Relaxed crystal structures

BaAlSiF (P3m1), relaxed in r2SCAN+rVV10:
{"group": "P3m1", "cell": {"a": 4.338, "c": 5.495}, "sites": [["Ba", "1a", 0, 0, 0], ["Si", "1b", "1/3", "2/3", 0.431], ["Al", "1c", "2/3", "1/3", 0.5146], ["F", "1c", "2/3", "1/3", 0.8563]]}

MgAl2GeSb4 (I-4), relaxed in r2SCAN+rVV10:
{"group": "I-4", "cell": {"a": 6.22, "c": 12.439}, "sites": [["Al", "2a", 0, 0, 0], ["Ge", "2b", 0, 0, 0.5], ["Al", "2c", 0, 0.5, 0.25], ["Mg", "2d", 0, 0.5, 0.75], ["Sb", "8g", 0.2451, 0.2591, 0.1233]]}

LiAlSn2As4 (I-4), relaxed in r2SCAN+rVV10:
{"group": "I-4", "cell": {"a": 5.846, "c": 11.809}, "sites": [["Sn", "2a", 0, 0, 0], ["Al", "2b", 0, 0, 0.5], ["Sn", "2c", 0, 0.5, 0.25], ["Li", "2d", 0, 0.5, 0.75], ["As", "8g", 0.2726, 0.2503, 0.1258]]}

CuAlSn2P4 (I-4), relaxed in r2SCAN:
{"group": "I-4", "cell": {"a": 5.599, "c": 11.242}, "sites": [["Sn", "2a", 0, 0, 0], ["Al", "2b", 0, 0, 0.5], ["Sn", "2c", 0, 0.5, 0.25], ["Cu", "2d", 0, 0.5, 0.75], ["P", "8g", 0.2801, 0.2431, 0.1289]]}

LiAlSn2Sb4 (I-4), relaxed in r2SCAN+rVV10:
{"group": "I-4", "cell": {"a": 6.315, "c": 12.758}, "sites": [["Sn", "2a", 0, 0, 0], ["Al", "2b", 0, 0, 0.5], ["Sn", "2c", 0, 0.5, 0.25], ["Li", "2d", 0, 0.5, 0.75], ["Sb", "8g", 0.2724, 0.2482, 0.1268]]}

AgAlSn2P4 (I-4), relaxed in r2SCAN+rVV10:
{"group": "I-4", "cell": {"a": 5.701, "c": 11.427}, "sites": [["Sn", "2a", 0, 0, 0], ["Al", "2b", 0, 0, 0.5], ["Sn", "2c", 0, 0.5, 0.25], ["Ag", "2d", 0, 0.5, 0.75], ["P", "8g", 0.2649, 0.2578, 0.1229]]}

YAlCO (R-3m), relaxed in r2SCAN+rVV10:
{"group": "R-3m", "cell": {"a": 3.453, "c": 30.879}, "sites": [["Y", "3a", 0, 0, 0], ["Y", "3b", 0, 0, 0.5], ["Al", "6c", 0, 0, 0.2407], ["O", "6c", 0, 0, 0.2994], ["C", "6c", 0, 0, 0.1147]]}
